Relaxed structures: In0.875Ga0.125P/InP on In0.875Ga0.125P(110)

Each layer is strained to the substrate's lattice, and an alloy is one quasirandom cell.

A superlattice of the two layers (Ga4In60P64), relaxed in r2SCAN:
128
Lattice="8.2434 0 0 0 11.658 0 0 0 33.2473" pbc="T T T"
In 0.001 0.009 1.007
P 6.18 4.343 1.035
In 4.122 5.82 1.013
P 2.063 10.2 0.998
P 6.185 10.196 1.038
In 4.124 0.009 1.065
P 2.068 4.333 1.054
In 0.005 5.823 1.053
P 0 1.434 3.108
In 6.164 2.879 3.117
P 0.002 7.331 3.108
P 4.123 7.292 3.079
In 2.083 8.786 3.101
P 4.132 1.347 3.248
In 2.086 2.883 3.156
In 6.164 8.785 3.154
P 2.061 4.421 5.188
P 6.184 4.381 5.158
In 4.142 5.874 5.177
In 8.224 5.879 5.184
P 2.161 10.285 5.16
Ga 4.135 11.628 5.209
In 8.225 11.627 5.183
P 6.082 10.205 5.291
P 4.12 1.375 7.137
P 0.001 1.461 7.225
In 2.081 2.902 7.215
In 6.162 2.893 7.204
P 4.223 7.383 7.227
P 8.138 7.414 7.218
In 2.076 8.775 7.207
Ga 6.161 8.782 7.227
P 6.179 10.122 9.198
P 6.172 4.347 9.288
P 2.069 4.379 9.284
In 4.139 5.858 9.269
In 8.223 5.865 9.268
P 2.059 10.205 9.291
In 4.139 11.637 9.276
In 8.221 11.636 9.273
P 4.134 1.346 11.449
P 8.235 1.432 11.356
In 2.082 2.892 11.372
In 6.164 2.887 11.372
P 4.121 7.291 11.355
P 8.242 7.322 11.36
In 2.078 8.778 11.376
In 6.164 8.778 11.372
P 2.06 4.407 13.424
P 6.183 4.376 13.42
In 4.139 5.865 13.443
In 8.224 5.872 13.433
P 2.16 10.294 13.419
Ga 4.135 11.634 13.42
In 8.224 11.636 13.438
P 6.082 10.212 13.504
P 4.119 1.368 15.353
Ga 6.158 8.788 15.444
P 0.001 1.455 15.492
In 2.082 2.894 15.454
In 6.16 2.885 15.463
P 4.222 7.389 15.483
P 8.138 7.428 15.452
In 2.077 8.785 15.467
P 6.18 10.11 17.425
P 2.064 4.404 17.501
P 6.176 4.363 17.53
In 4.14 5.87 17.532
In 8.221 5.873 17.492
In 4.14 11.628 17.487
In 8.22 11.627 17.541
P 2.059 10.193 17.571
P 4.125 1.441 19.573
P 8.238 1.442 19.614
In 2.059 2.926 19.584
In 6.182 2.923 19.623
P 4.121 7.275 19.642
P 8.241 7.264 19.622
In 2.057 8.738 19.644
In 6.184 8.741 19.583
In -0.001 0.009 21.711
In 4.122 0.011 21.686
P 2.061 4.344 21.701
P 6.181 4.353 21.72
In 0.001 5.822 21.713
In 4.12 5.823 21.722
P 2.06 10.194 21.722
P 6.183 10.191 21.679
P -0.001 1.443 23.808
P 4.123 1.437 23.796
In 2.062 2.912 23.802
In 6.181 2.913 23.812
P 0 7.272 23.801
P 4.122 7.273 23.806
In 2.062 8.748 23.81
In 6.182 8.75 23.783
In 0 0 25.898
In 4.123 0.001 25.898
P 2.062 4.356 25.897
P 6.183 4.357 25.902
In 0 5.832 25.898
In 4.123 5.832 25.898
P 2.062 10.187 25.901
P 6.183 10.183 25.889
P 0 1.441 27.99
P 4.123 1.436 28.001
In 2.063 2.914 27.993
In 6.182 2.913 27.993
P 0.001 7.273 27.994
P 4.123 7.274 27.989
In 2.062 8.747 27.993
In 6.183 8.748 27.992
In 0.001 -0.001 30.082
In 4.124 0.002 30.108
P 2.063 4.357 30.087
P 6.183 4.358 30.082
In 0.001 5.83 30.087
In 4.123 5.831 30.078
P 2.062 10.185 30.086
P 6.184 10.181 30.096
P 4.125 1.447 32.208
P 0.001 1.45 32.166
In 2.063 2.921 32.186
In 6.185 2.922 32.176
P 0.003 7.256 32.193
P 4.123 7.267 32.173
In 2.061 8.737 32.173
In 6.187 8.738 32.195
